Relaxed structures from a DFT study of interstitial H in amorphous Ga-Zn oxide (Ga:Zn = 1:5)

They can include metastable forms and reference structures, such as a clean host or a free molecule. Learned potentials proposed many of the starting structures, and made any amorphous part.

A periodic cell (Ga12HO78Zn60, charge +1), relaxed in r2SCAN:
151
Lattice="12.3414 0 0 0 12.3414 0 0 0 12.3414" pbc="T T T"
Zn 3.498 7.598 0.029
Zn 6.302 2.615 0.284
Zn 3.12 10.269 0.328
Ga 0.23 11.695 0.287
Zn 2.815 2.816 0.501
O 0.89 3.838 0.458
Zn 6.391 10.907 0.578
O 4.812 3.774 0.676
O 4.504 11.568 0.686
O 8.06 2.207 0.846
Zn 11.892 8.327 0.788
Ga 1.522 5.503 0.972
Zn 8.651 8.202 0.963
O 9.581 12.024 1.071
Zn 9.196 3.787 1.303
O 6.859 9.085 1.315
O 0.154 6.626 1.396
O 0.036 10.196 1.433
O 0.013 0.738 1.45
Ga 6.227 7.34 1.521
O 2.816 8.74 1.474
O 7.844 6.49 1.634
O 10.22 8.658 1.923
Ga 8.293 0.721 1.954
Zn 0.267 2.754 2.028
Zn 10.435 10.6 2.097
Zn 4.486 4.965 2.171
O 6.966 11.842 2.169
O 2.363 2.368 2.258
O 10.944 3.753 2.408
O 2.574 5.303 2.482
Zn 1.519 9.788 2.647
Zn 11.489 5.613 2.69
Zn 4.437 11.79 2.669
Zn 1.599 0.684 2.809
O 4.977 6.892 2.773
Zn 11.064 0.638 3.087
Zn 3.901 8.519 3.138
O 8.19 3.9 3.199
Zn 7.019 10.109 3.161
O 2.425 11.431 3.251
Zn 8.204 5.838 3.406
O 9.152 1.266 3.52
O 5.043 10.051 3.504
O 4.73 1.083 3.58
Zn 3.655 2.639 3.73
O 0.188 1.592 3.848
O 5.003 4.104 3.813
Ga 9.998 8.21 3.76
Zn 9.799 3.096 3.932
O 10.081 6.342 3.887
O 10.408 11.351 3.905
O 8.335 8.921 4.036
Zn 6.706 3.329 4.272
Ga 2.2 5.251 4.313
O 2.282 8.947 4.316
O 0.438 5.867 4.425
Zn 5.174 5.951 4.654
O 11.446 8.766 4.715
O 7.028 5.992 4.93
Zn 0.725 7.789 4.882
O 2.342 3.532 5.048
Zn 8.814 12.271 5.007
Zn 5.587 0.542 5.165
Zn 0.444 2.802 5.243
Zn 2.422 11.012 5.178
O 7.008 11.323 5.153
O 3.413 6.247 5.281
Zn 11.298 10.577 5.437
O 10.871 3.378 5.491
Zn 11.015 5.404 5.494
Zn 5.238 10.316 5.453
O 6.328 2.231 5.795
Zn 8.069 9.742 5.763
Zn 3.28 8.054 6.038
O 4.016 11.739 6.141
O 5.023 8.661 6.319
O 0.725 11.071 6.266
Ga 7.679 6.459 6.539
O 9.671 10.599 6.577
O 8.778 0.987 6.698
O 9.338 5.752 6.746
O 1.498 7.953 6.733
Zn 10.295 2.175 6.936
Zn 2.764 3.208 6.981
O 0.949 2.28 7.06
O 7.934 8.258 7.07
Zn 0.569 0.361 7.33
Ga 7.181 1.726 7.334
O 11.982 5.33 7.325
Zn 0.603 9.51 7.516
Zn 1.302 6.278 7.598
O 6.278 6.033 7.738
Zn 6.011 8.168 7.834
Zn 9.631 8.961 7.789
Zn 4.323 0.194 7.937
O 11.104 0.666 8.017
O 2.594 4.885 8.072
O 6.241 0.393 8.195
Zn 0.049 3.548 8.208
Ga 10.307 5.258 8.174
Zn 4.372 5.591 8.205
Zn 9.448 11.912 8.162
O 3.646 2.059 8.293
O 11.408 8.578 8.324
O 10.387 3.454 8.484
O 7.592 2.957 8.649
O 3.908 7.404 8.861
Zn 6.855 4.634 9.054
O 1.432 9.914 9.204
O 1.198 0.476 9.265
O 9.336 10.189 9.324
H 4.582 7.669 9.508
Zn 2.082 2.162 9.629
O 1.116 6.841 9.592
Zn 9.194 2.458 9.704
O 10.411 6.213 9.734
Zn 2.389 8.344 9.701
O 6.252 8.595 9.679
Zn 4.787 2.581 9.814
O 4.957 4.515 9.806
Ga 11.763 7.495 9.773
O 3.932 11.65 9.766
O 8.833 0.538 9.93
Zn 11.691 0.917 9.868
Zn 6.933 0.263 10.028
O 0.771 3.622 9.999
Ga 2.089 11.386 10.003
Zn 1.954 5.143 10.118
Zn 5.039 10.068 10.31
Zn 10.942 10.062 10.34
Zn 7.922 9.526 10.372
O 7.599 5.431 10.614
Zn 6.697 7.12 10.859
O 10.696 2.123 11.04
O 6.692 10.899 11.035
O 5.865 1.544 11.076
O 3.552 9.083 11.112
O 3.209 2.065 11.184
Ga 9.226 6.03 11.196
O 11.439 11.703 11.165
O 11.581 8.524 11.26
O 8.572 7.833 11.409
Zn 4.242 0.445 11.55
Zn 11.681 3.697 11.566
Zn 4.679 5.076 11.599
Zn 9.739 0.456 11.68
O 1.886 11.527 11.846
O 2.713 5.829 11.868
O 10.089 4.814 12.229
O 5.349 6.845 12.263

A periodic cell (Ga12HO78Zn60, charge +1), relaxed in HSE06:
151
Lattice="12.3414 0 0 0 12.3414 0 0 0 12.3414" pbc="T T T"
Zn 3.506 7.6 0.035
Zn 6.296 2.607 0.285
Zn 3.122 10.269 0.316
Ga 0.226 11.681 0.282
Zn 2.814 2.832 0.496
O 0.89 3.845 0.457
Zn 6.378 10.898 0.586
O 4.809 3.779 0.673
O 4.498 11.568 0.692
Zn 11.883 8.322 0.781
O 8.052 2.215 0.864
Ga 1.52 5.505 0.974
Zn 8.639 8.192 0.974
O 9.602 12.041 1.081
Zn 9.197 3.793 1.299
O 6.851 9.078 1.321
O 0.017 0.726 1.438
O 0.159 6.626 1.398
O 0.038 10.19 1.431
Ga 6.225 7.338 1.528
O 2.82 8.748 1.475
O 7.834 6.489 1.647
O 10.216 8.657 1.919
Ga 8.302 0.724 1.953
Zn 0.269 2.75 2.017
Zn 10.439 10.595 2.099
O 2.368 2.357 2.248
Zn 4.477 4.965 2.171
O 6.988 11.84 2.158
O 10.945 3.759 2.397
O 2.564 5.292 2.482
Zn 1.527 9.791 2.648
Zn 11.494 5.617 2.697
Zn 4.424 11.789 2.676
Zn 1.584 0.684 2.794
O 4.97 6.893 2.766
Zn 11.059 0.639 3.071
Zn 3.901 8.529 3.135
O 8.193 3.904 3.214
Zn 7.014 10.117 3.167
O 2.412 11.437 3.257
Zn 8.207 5.836 3.419
O 9.152 1.267 3.519
O 5.042 10.056 3.514
O 4.733 1.081 3.58
Zn 3.654 2.636 3.718
O 0.177 1.606 3.827
O 5.003 4.103 3.806
Ga 10.006 8.211 3.752
Zn 9.81 3.096 3.921
O 10.085 6.349 3.889
O 10.413 11.357 3.9
O 8.349 8.926 4.025
Zn 6.701 3.326 4.272
Ga 2.201 5.244 4.312
O 2.287 8.949 4.322
O 0.445 5.864 4.428
Zn 5.174 5.945 4.638
O 11.451 8.767 4.701
O 7.025 6.01 4.935
Zn 0.728 7.79 4.886
O 2.341 3.531 5.045
Zn 8.807 12.277 5.005
Zn 5.581 0.545 5.168
Zn 0.444 2.793 5.238
Zn 2.416 11.021 5.182
O 7.012 11.312 5.153
O 3.412 6.242 5.271
Zn 11.296 10.575 5.427
O 10.872 3.378 5.49
Zn 11.015 5.399 5.498
Zn 5.238 10.318 5.463
O 6.338 2.224 5.797
Zn 8.085 9.732 5.753
Zn 3.28 8.041 6.032
O 4.019 11.748 6.139
O 0.72 11.074 6.27
O 5.005 8.684 6.352
Ga 7.686 6.451 6.539
O 9.672 10.597 6.574
O 8.776 0.99 6.698
O 1.496 7.947 6.734
O 9.335 5.74 6.752
Zn 10.287 2.182 6.939
Zn 2.753 3.209 6.984
O 0.941 2.281 7.058
O 7.945 8.248 7.062
Zn 0.559 0.362 7.34
Ga 7.184 1.726 7.336
O 11.98 5.336 7.33
Zn 0.618 9.507 7.521
Zn 1.304 6.276 7.603
O 6.287 6.027 7.734
Zn 6.034 8.153 7.824
Zn 9.632 8.98 7.794
Zn 4.328 0.197 7.94
O 11.097 0.67 8.021
O 2.599 4.885 8.073
O 6.245 0.398 8.197
Zn 0.052 3.555 8.207
Ga 10.31 5.255 8.173
Zn 4.377 5.592 8.232
Zn 9.442 11.917 8.16
O 3.642 2.057 8.294
O 11.409 8.609 8.351
O 10.392 3.458 8.487
O 7.601 2.96 8.639
O 3.91 7.394 8.88
Zn 6.858 4.63 9.056
O 1.457 9.914 9.197
O 1.196 0.467 9.268
O 9.32 10.193 9.328
H 4.6 7.698 9.486
Zn 2.081 2.15 9.632
O 1.11 6.843 9.593
Zn 9.2 2.452 9.701
O 10.406 6.221 9.722
Zn 2.395 8.34 9.704
O 6.242 8.588 9.674
Zn 4.772 2.577 9.824
O 4.966 4.507 9.815
Ga 11.762 7.495 9.77
O 3.928 11.648 9.766
O 8.831 0.54 9.94
Zn 11.687 0.901 9.87
Zn 6.932 0.263 10.033
O 0.778 3.619 9.995
Ga 2.091 11.384 10.002
Zn 1.945 5.148 10.118
Zn 5.037 10.065 10.305
Zn 10.94 10.052 10.326
Zn 7.907 9.526 10.371
O 7.605 5.443 10.602
Zn 6.7 7.124 10.868
O 10.704 2.121 11.038
O 6.681 10.896 11.039
O 5.86 1.541 11.08
O 3.557 9.079 11.116
O 3.206 2.055 11.188
Ga 9.226 6.037 11.183
O 11.437 11.69 11.163
O 11.576 8.515 11.255
O 8.571 7.833 11.416
Zn 4.243 0.436 11.545
Zn 11.679 3.699 11.56
Zn 4.677 5.084 11.602
Zn 9.754 0.459 11.683
O 1.876 11.514 11.839
O 2.709 5.834 11.874
O 10.082 4.82 12.213
O 5.354 6.844 12.27

A periodic cell (Ga12HO78Zn60, net moment 1 μB), relaxed in r2SCAN:
151
Lattice="12.3414 0 0 0 12.3414 0 0 0 12.3414" pbc="T T T"
Zn 3.499 7.571 0.033
Zn 6.3 2.607 0.311
Zn 3.148 10.224 0.313
Ga 0.24 11.679 0.277
Zn 2.827 2.818 0.521
O 0.88 3.83 0.481
Zn 6.397 10.9 0.601
O 4.811 3.77 0.695
O 4.503 11.549 0.7
Zn 11.885 8.318 0.818
O 8.055 2.207 0.887
Ga 1.515 5.494 0.996
Zn 8.652 8.186 0.981
O 9.591 12.032 1.096
Zn 9.186 3.797 1.328
O 6.866 9.081 1.338
O 0.035 0.726 1.445
O 0.139 6.61 1.407
O 0.024 10.193 1.431
Ga 6.224 7.342 1.542
O 2.829 8.715 1.477
O 7.838 6.483 1.67
Ga 8.299 0.718 1.991
Zn 0.261 2.752 2.042
O 10.214 8.645 1.963
Zn 10.432 10.587 2.102
Zn 4.495 4.976 2.191
O 6.974 11.836 2.192
O 2.378 2.377 2.278
O 10.932 3.75 2.419
O 2.577 5.301 2.491
Zn 1.519 9.802 2.616
Zn 11.485 5.608 2.723
Zn 4.415 11.775 2.686
Zn 1.608 0.695 2.817
O 4.979 6.895 2.798
Zn 11.079 0.619 3.093
O 8.2 3.892 3.238
Zn 3.855 8.487 3.214
Zn 7.003 10.101 3.194
O 2.428 11.445 3.245
Zn 8.192 5.834 3.445
O 5.024 10.038 3.508
O 4.728 1.067 3.606
O 9.17 1.241 3.558
Zn 3.676 2.64 3.747
O 0.186 1.613 3.843
O 5.006 4.117 3.834
Ga 9.979 8.207 3.804
O 10.069 6.335 3.91
O 10.447 11.328 3.909
Zn 9.811 3.078 3.959
O 8.317 8.917 4.074
Zn 6.709 3.369 4.333
Ga 2.193 5.253 4.319
O 2.214 8.991 4.272
O 0.427 5.857 4.42
Zn 5.174 5.99 4.687
O 11.414 8.718 4.796
Zn 0.755 7.796 4.866
O 7.03 5.949 4.981
O 2.346 3.534 5.053
Zn 8.847 12.216 5.055
Zn 5.625 0.503 5.161
O 3.388 6.291 5.242
Zn 2.416 10.924 5.168
O 7.007 11.308 5.169
Zn 0.469 2.789 5.27
O 10.898 3.375 5.512
Zn 11.013 5.414 5.518
Zn 5.205 10.266 5.465
Zn 11.304 10.548 5.46
O 6.334 2.21 5.81
Zn 7.995 9.697 5.827
O 5.142 8.565 6.231
O 4.01 11.689 6.158
O 0.722 11.074 6.273
Zn 3.365 7.891 6.409
Ga 7.688 6.477 6.584
O 9.645 10.624 6.561
O 8.791 1.001 6.719
O 1.453 7.945 6.707
O 9.339 5.72 6.769
Zn 10.311 2.191 6.966
Zn 2.888 3.209 6.982
H 4.441 4.124 6.97
O 1.034 2.282 7.079
O 7.977 8.244 7.122
Zn 0.599 0.366 7.336
O 11.982 5.358 7.341
Ga 7.19 1.729 7.355
Zn 0.643 9.516 7.533
Zn 1.297 6.317 7.659
O 6.322 5.997 7.779
Zn 9.649 8.974 7.799
Zn 4.339 0.143 7.946
O 11.127 0.673 8.023
Zn 5.78 8.015 7.954
Zn 4.307 5.439 8.085
O 6.25 0.395 8.213
Zn 0.13 3.59 8.2
O 2.408 4.798 8.195
Ga 10.318 5.26 8.203
Zn 9.451 11.926 8.168
O 3.623 1.984 8.348
O 3.858 7.305 8.35
O 11.43 8.703 8.444
O 10.436 3.457 8.517
O 7.615 2.957 8.668
Zn 6.832 4.616 9.082
O 1.66 9.825 9.118
O 1.205 0.404 9.281
O 9.313 10.223 9.316
Zn 2.674 8.233 9.546
O 1.159 6.861 9.643
Zn 2.056 2.112 9.658
Zn 9.217 2.463 9.718
O 10.437 6.244 9.749
O 6.292 8.605 9.69
Zn 4.765 2.567 9.842
O 4.918 4.502 9.806
Ga 11.816 7.521 9.822
O 3.977 11.632 9.798
O 8.835 0.548 9.945
Zn 11.7 0.901 9.88
Zn 6.935 0.255 10.048
O 0.742 3.571 10.048
Ga 2.133 11.313 9.992
Zn 1.906 5.117 10.184
Zn 5.074 10.023 10.316
Zn 10.922 10.05 10.321
Zn 7.925 9.514 10.361
O 7.586 5.431 10.634
Zn 6.65 7.115 10.84
O 5.867 1.544 11.097
O 10.7 2.1 11.065
O 3.594 9.026 11.097
O 6.711 10.902 11.062
O 3.197 2.037 11.211
Ga 9.219 6.042 11.193
O 11.433 11.685 11.167
O 11.559 8.537 11.303
O 8.563 7.829 11.43
Zn 4.252 0.42 11.558
Zn 11.663 3.686 11.587
Zn 4.682 5.065 11.601
Zn 9.737 0.437 11.693
O 1.888 11.459 11.831
O 2.71 5.797 11.895
O 10.068 4.803 12.223
O 5.352 6.816 12.294

A periodic cell (Ga12HO78Zn60, net moment 1 μB), relaxed in HSE06:
151
Lattice="12.3414 0 0 0 12.3414 0 0 0 12.3414" pbc="T T T"
Zn 3.505 7.578 0.033
Zn 6.294 2.594 0.313
Zn 3.15 10.229 0.298
Ga 0.238 11.67 0.276
Zn 2.825 2.827 0.515
O 0.882 3.838 0.476
Zn 6.384 10.893 0.607
O 4.812 3.772 0.702
O 4.498 11.554 0.7
Zn 11.878 8.311 0.807
O 8.048 2.211 0.902
Ga 1.517 5.495 1
Zn 8.641 8.175 0.996
O 9.61 12.044 1.104
Zn 9.187 3.799 1.325
O 6.859 9.075 1.342
O 0.036 0.718 1.435
O 0.148 6.61 1.411
O 0.027 10.187 1.424
Ga 6.219 7.343 1.548
O 2.835 8.728 1.472
O 7.824 6.484 1.686
Ga 8.309 0.719 1.989
Zn 0.262 2.748 2.03
O 10.214 8.643 1.956
Zn 10.438 10.58 2.104
Zn 4.485 4.971 2.202
O 6.995 11.835 2.18
O 2.381 2.368 2.268
O 10.934 3.754 2.41
O 2.566 5.288 2.497
Zn 1.525 9.805 2.613
Zn 11.491 5.611 2.73
Zn 4.399 11.776 2.688
Zn 1.593 0.697 2.807
O 4.969 6.896 2.792
Zn 11.072 0.619 3.078
Zn 3.855 8.502 3.207
Zn 7 10.111 3.196
O 2.413 11.451 3.248
O 8.198 3.893 3.251
Zn 8.197 5.829 3.457
O 5.023 10.047 3.506
O 4.728 1.063 3.606
O 9.17 1.239 3.557
Zn 3.675 2.635 3.737
O 0.173 1.621 3.825
O 5 4.118 3.841
Ga 9.988 8.204 3.796
Zn 9.815 3.076 3.945
O 10.073 6.339 3.91
O 10.452 11.331 3.904
O 8.332 8.922 4.06
Zn 6.702 3.377 4.343
Ga 2.196 5.242 4.326
O 2.214 8.992 4.27
O 0.434 5.852 4.429
Zn 5.176 6 4.677
O 11.419 8.715 4.784
Zn 0.763 7.796 4.875
O 7.031 5.954 4.99
O 2.339 3.525 5.055
Zn 8.841 12.217 5.054
Zn 5.627 0.508 5.158
Zn 2.405 10.928 5.168
O 7.008 11.302 5.165
Zn 0.455 2.785 5.261
O 3.389 6.272 5.251
Zn 11.296 10.541 5.449
O 10.886 3.375 5.511
Zn 11.011 5.408 5.523
Zn 5.204 10.268 5.464
O 6.331 2.21 5.821
Zn 8.007 9.686 5.812
O 5.157 8.563 6.215
O 4.006 11.683 6.157
O 0.712 11.066 6.28
Zn 3.383 7.872 6.415
Ga 7.689 6.476 6.588
O 9.642 10.62 6.559
O 8.782 1.001 6.719
O 1.465 7.936 6.711
O 9.341 5.73 6.779
Zn 10.293 2.193 6.966
Zn 2.823 3.189 6.988
H 4.482 4.17 6.957
O 0.984 2.27 7.075
O 7.979 8.239 7.117
Zn 0.573 0.353 7.348
Ga 7.184 1.721 7.359
O 11.986 5.344 7.35
Zn 0.65 9.499 7.534
Zn 1.306 6.297 7.647
O 6.326 5.989 7.778
Zn 9.646 8.985 7.802
Zn 4.341 0.147 7.944
Zn 5.802 8.031 7.942
O 11.109 0.674 8.033
O 6.253 0.385 8.212
Zn 0.095 3.57 8.209
O 2.474 4.802 8.162
Ga 10.322 5.261 8.201
Zn 4.327 5.509 8.184
Zn 9.444 11.923 8.169
O 3.634 1.997 8.331
O 3.869 7.375 8.363
O 11.428 8.685 8.438
O 10.414 3.462 8.515
O 7.602 2.946 8.671
Zn 6.846 4.614 9.086
O 1.616 9.835 9.145
O 1.203 0.408 9.282
O 9.326 10.22 9.326
Zn 2.651 8.256 9.55
O 1.163 6.849 9.627
Zn 2.066 2.107 9.653
Zn 9.212 2.45 9.719
O 10.446 6.236 9.747
O 6.308 8.61 9.685
Zn 4.757 2.571 9.845
O 4.935 4.504 9.832
Ga 11.823 7.509 9.809
O 3.964 11.623 9.79
Zn 11.696 0.888 9.883
O 8.83 0.544 9.958
O 0.755 3.573 10.033
Ga 2.125 11.32 9.995
Zn 6.931 0.255 10.052
Zn 1.903 5.118 10.179
Zn 5.077 10.016 10.309
Zn 10.948 10.036 10.31
Zn 7.927 9.526 10.364
O 7.602 5.448 10.621
Zn 6.668 7.129 10.849
O 5.86 1.543 11.098
O 10.706 2.099 11.062
O 3.596 9.028 11.096
O 6.703 10.901 11.068
O 3.198 2.034 11.209
Ga 9.228 6.05 11.187
O 11.437 11.674 11.167
O 11.575 8.519 11.289
O 8.578 7.83 11.44
Zn 4.25 0.413 11.545
Zn 11.662 3.687 11.582
Zn 4.688 5.074 11.624
Zn 9.753 0.437 11.694
O 1.882 11.461 11.829
O 2.708 5.803 11.901
O 10.064 4.809 12.216
O 5.36 6.826 12.294

A periodic cell (Ga12HO78Zn60, charge -1), relaxed in r2SCAN:
151
Lattice="12.3414 0 0 0 12.3414 0 0 0 12.3414" pbc="T T T"
Zn 3.497 7.554 0.05
Zn 6.296 2.614 0.3
Zn 3.154 10.207 0.32
Ga 0.24 11.677 0.272
Zn 2.816 2.817 0.515
O 0.866 3.827 0.496
Zn 6.402 10.9 0.594
O 4.809 3.772 0.691
O 4.503 11.538 0.703
Zn 11.878 8.322 0.811
O 8.042 2.214 0.903
Ga 1.503 5.494 0.984
Zn 8.652 8.18 0.973
O 9.567 12.018 1.084
Zn 9.179 3.803 1.335
O 6.865 9.08 1.333
O 0.032 0.723 1.441
O 0.127 6.612 1.392
O 0.023 10.192 1.428
Ga 6.224 7.34 1.535
O 2.832 8.703 1.492
O 7.84 6.484 1.677
Ga 8.293 0.717 1.992
O 10.21 8.649 1.957
Zn 0.26 2.759 2.058
Zn 10.428 10.59 2.096
Zn 4.499 4.983 2.186
O 6.96 11.84 2.192
O 2.38 2.377 2.273
O 10.923 3.752 2.422
O 2.577 5.307 2.463
Zn 1.519 9.806 2.611
Zn 11.469 5.615 2.711
Zn 4.413 11.763 2.692
Zn 1.611 0.7 2.81
O 4.991 6.887 2.793
Zn 11.084 0.624 3.093
Zn 6.988 10.1 3.192
O 2.426 11.449 3.238
O 8.201 3.9 3.25
Zn 3.839 8.444 3.256
Zn 8.171 5.843 3.463
O 5.012 10.018 3.524
O 4.707 1.062 3.611
O 9.173 1.239 3.555
O 0.189 1.619 3.837
Zn 3.665 2.646 3.758
O 5.014 4.111 3.821
Ga 9.976 8.211 3.801
O 10.057 6.343 3.898
O 10.463 11.329 3.898
Zn 9.81 3.082 3.971
O 8.32 8.936 4.057
Zn 6.707 3.353 4.328
Ga 2.176 5.27 4.287
O 2.188 9.013 4.274
O 0.412 5.878 4.394
Zn 5.165 5.95 4.72
O 11.402 8.72 4.808
Zn 0.75 7.803 4.877
O 2.329 3.565 5.019
O 7.022 5.979 5.003
O 3.366 6.388 5.119
Zn 8.856 12.232 5.071
Zn 5.613 0.494 5.161
Zn 2.423 10.926 5.166
O 7.012 11.31 5.16
Zn 0.492 2.788 5.277
O 10.913 3.373 5.507
Zn 11.019 5.417 5.511
Zn 5.216 10.251 5.482
Zn 11.32 10.561 5.454
O 6.372 2.174 5.785
Zn 8.011 9.718 5.815
O 4.016 11.68 6.158
O 5.134 8.571 6.28
O 0.73 11.081 6.277
Zn 3.367 7.863 6.429
O 9.663 10.665 6.549
Ga 7.724 6.502 6.599
O 8.82 1.025 6.724
O 9.355 5.697 6.745
O 1.45 7.944 6.715
H 4.48 4.227 6.841
Zn 10.362 2.202 6.99
Zn 2.986 3.271 6.973
O 1.051 2.269 7.067
O 8.05 8.273 7.086
Zn 0.612 0.379 7.347
Ga 7.205 1.729 7.349
O 11.974 5.394 7.328
Zn 0.67 9.529 7.539
Zn 1.307 6.329 7.689
O 6.441 6.062 7.85
Zn 9.683 9.002 7.783
Zn 4.339 0.151 7.947
O 11.14 0.669 8.047
Zn 5.741 7.949 7.988
Zn 4.268 5.343 8.072
O 6.262 0.385 8.195
Zn 0.253 3.661 8.186
O 2.264 4.734 8.248
Ga 10.326 5.244 8.192
Zn 9.459 11.942 8.172
O 3.823 7.23 8.349
O 3.626 1.96 8.357
O 10.466 3.457 8.535
O 11.449 8.754 8.475
O 7.611 2.955 8.671
Zn 6.831 4.621 9.076
O 1.715 9.817 9.106
O 1.208 0.393 9.297
O 9.304 10.229 9.31
Zn 2.068 2.118 9.635
Zn 2.676 8.198 9.56
Zn 9.219 2.466 9.712
O 10.405 6.259 9.731
O 1.131 6.865 9.684
O 6.279 8.592 9.701
Zn 4.769 2.549 9.829
O 4.915 4.485 9.802
Ga 11.792 7.527 9.832
O 3.993 11.622 9.813
O 8.825 0.548 9.935
Zn 11.719 0.948 9.896
Zn 6.929 0.244 10.036
Ga 2.147 11.31 9.995
O 0.697 3.511 10.097
Zn 1.861 5.086 10.199
Zn 7.922 9.495 10.345
Zn 5.071 10.013 10.323
Zn 10.929 10.07 10.296
O 7.569 5.386 10.683
Zn 6.643 7.084 10.827
O 5.871 1.534 11.098
O 10.663 2.09 11.091
O 3.596 9.004 11.107
O 6.718 10.893 11.059
O 3.192 2.024 11.217
Ga 9.206 6.028 11.189
O 11.436 11.693 11.163
O 11.518 8.549 11.307
O 8.548 7.814 11.424
Zn 4.252 0.418 11.565
Zn 11.647 3.672 11.594
Zn 4.668 5.054 11.588
Zn 9.724 0.418 11.679
O 1.888 11.434 11.835
O 2.699 5.789 11.888
O 10.07 4.811 12.233
O 5.347 6.804 12.291

A periodic cell (Ga12HO78Zn60, charge -1), relaxed in HSE06:
151
Lattice="12.3414 0 0 0 12.3414 0 0 0 12.3414" pbc="T T T"
Zn 3.503 7.558 0.053
Zn 6.291 2.606 0.303
Zn 3.157 10.206 0.301
Ga 0.24 11.665 0.27
Zn 2.814 2.834 0.509
O 0.868 3.837 0.494
Zn 6.392 10.89 0.6
O 4.807 3.777 0.69
O 4.5 11.537 0.704
Zn 11.87 8.318 0.804
O 8.035 2.221 0.92
Ga 1.503 5.497 0.989
Zn 8.64 8.17 0.985
O 9.587 12.034 1.094
Zn 9.181 3.808 1.334
O 6.857 9.073 1.337
O 0.036 0.713 1.43
O 0.134 6.614 1.397
O 0.028 10.186 1.423
Ga 6.22 7.338 1.543
O 2.839 8.713 1.489
O 7.828 6.484 1.69
O 10.208 8.648 1.95
Ga 8.302 0.719 1.991
Zn 0.264 2.756 2.047
Zn 10.435 10.585 2.097
Zn 4.491 4.984 2.189
O 6.982 11.838 2.179
O 2.384 2.365 2.262
O 10.926 3.757 2.413
O 2.568 5.295 2.467
Zn 1.528 9.807 2.611
Zn 11.476 5.618 2.721
Zn 4.4 11.761 2.696
Zn 1.597 0.699 2.797
O 4.982 6.887 2.788
Zn 11.079 0.626 3.078
Zn 3.843 8.458 3.25
Zn 6.986 10.111 3.195
O 2.416 11.454 3.242
O 8.205 3.903 3.264
Zn 8.177 5.842 3.475
O 5.014 10.026 3.531
O 4.711 1.059 3.607
O 9.173 1.239 3.555
Zn 3.666 2.643 3.741
O 0.18 1.627 3.821
O 5.016 4.108 3.815
Ga 9.985 8.213 3.792
O 10.062 6.35 3.9
O 10.471 11.336 3.891
Zn 9.82 3.08 3.961
O 8.337 8.944 4.042
Zn 6.705 3.352 4.329
Ga 2.178 5.261 4.291
O 2.192 9.014 4.276
O 0.419 5.874 4.4
Zn 5.165 5.938 4.715
O 11.409 8.724 4.791
Zn 0.755 7.803 4.882
O 2.329 3.557 5.015
O 7.021 5.998 5.007
O 3.364 6.371 5.126
Zn 8.851 12.237 5.074
Zn 5.61 0.496 5.161
Zn 2.416 10.932 5.166
O 7.014 11.302 5.16
Zn 0.492 2.78 5.271
Zn 11.319 10.561 5.442
O 10.913 3.373 5.506
Zn 11.016 5.412 5.518
Zn 5.219 10.256 5.49
O 6.383 2.167 5.786
Zn 8.03 9.707 5.801
O 4.019 11.687 6.155
O 5.123 8.588 6.299
O 0.726 11.081 6.282
Zn 3.369 7.846 6.429
O 9.665 10.668 6.543
Ga 7.729 6.502 6.601
O 8.819 1.03 6.728
O 1.451 7.94 6.718
H 4.491 4.228 6.842
O 9.35 5.686 6.753
Zn 10.356 2.208 6.994
Zn 2.98 3.27 6.973
O 1.035 2.268 7.065
O 8.069 8.266 7.074
O 11.968 5.397 7.334
Zn 0.602 0.379 7.357
Ga 7.206 1.731 7.352
Zn 0.679 9.524 7.541
Zn 1.301 6.327 7.696
O 6.447 6.06 7.845
Zn 9.684 9.021 7.784
Zn 4.346 0.155 7.949
Zn 5.731 7.93 7.991
O 11.133 0.671 8.052
Zn 4.258 5.337 8.092
O 6.267 0.39 8.198
Zn 0.255 3.665 8.186
O 2.259 4.73 8.25
Ga 10.325 5.24 8.191
Zn 9.455 11.947 8.171
O 3.623 1.959 8.358
O 3.812 7.225 8.352
O 10.466 3.46 8.538
O 11.45 8.759 8.482
O 7.612 2.959 8.665
Zn 6.829 4.624 9.077
O 1.718 9.823 9.106
O 1.206 0.39 9.301
O 9.304 10.232 9.315
Zn 2.069 2.109 9.639
Zn 2.667 8.2 9.559
Zn 9.219 2.462 9.71
O 10.402 6.259 9.724
O 1.122 6.866 9.686
O 6.281 8.591 9.696
Zn 4.757 2.55 9.838
O 4.918 4.482 9.813
Ga 11.785 7.524 9.827
O 3.987 11.617 9.81
O 8.823 0.55 9.946
Zn 11.714 0.938 9.896
Zn 6.929 0.247 10.041
Ga 2.147 11.312 9.993
O 0.7 3.511 10.095
Zn 1.849 5.091 10.2
Zn 7.916 9.5 10.339
Zn 5.074 10.009 10.317
Zn 10.937 10.063 10.29
O 7.574 5.397 10.673
Zn 6.653 7.096 10.839
O 5.865 1.533 11.103
O 10.669 2.091 11.09
O 3.601 8.997 11.102
O 6.712 10.892 11.062
O 3.19 2.017 11.221
Ga 9.206 6.033 11.18
O 11.438 11.685 11.164
O 11.516 8.539 11.301
O 8.553 7.814 11.431
Zn 4.253 0.411 11.558
Zn 11.645 3.675 11.588
Zn 4.669 5.064 11.595
Zn 9.74 0.423 11.683
O 1.881 11.424 11.828
O 2.695 5.795 11.895
O 10.064 4.817 12.222
O 5.353 6.808 12.297
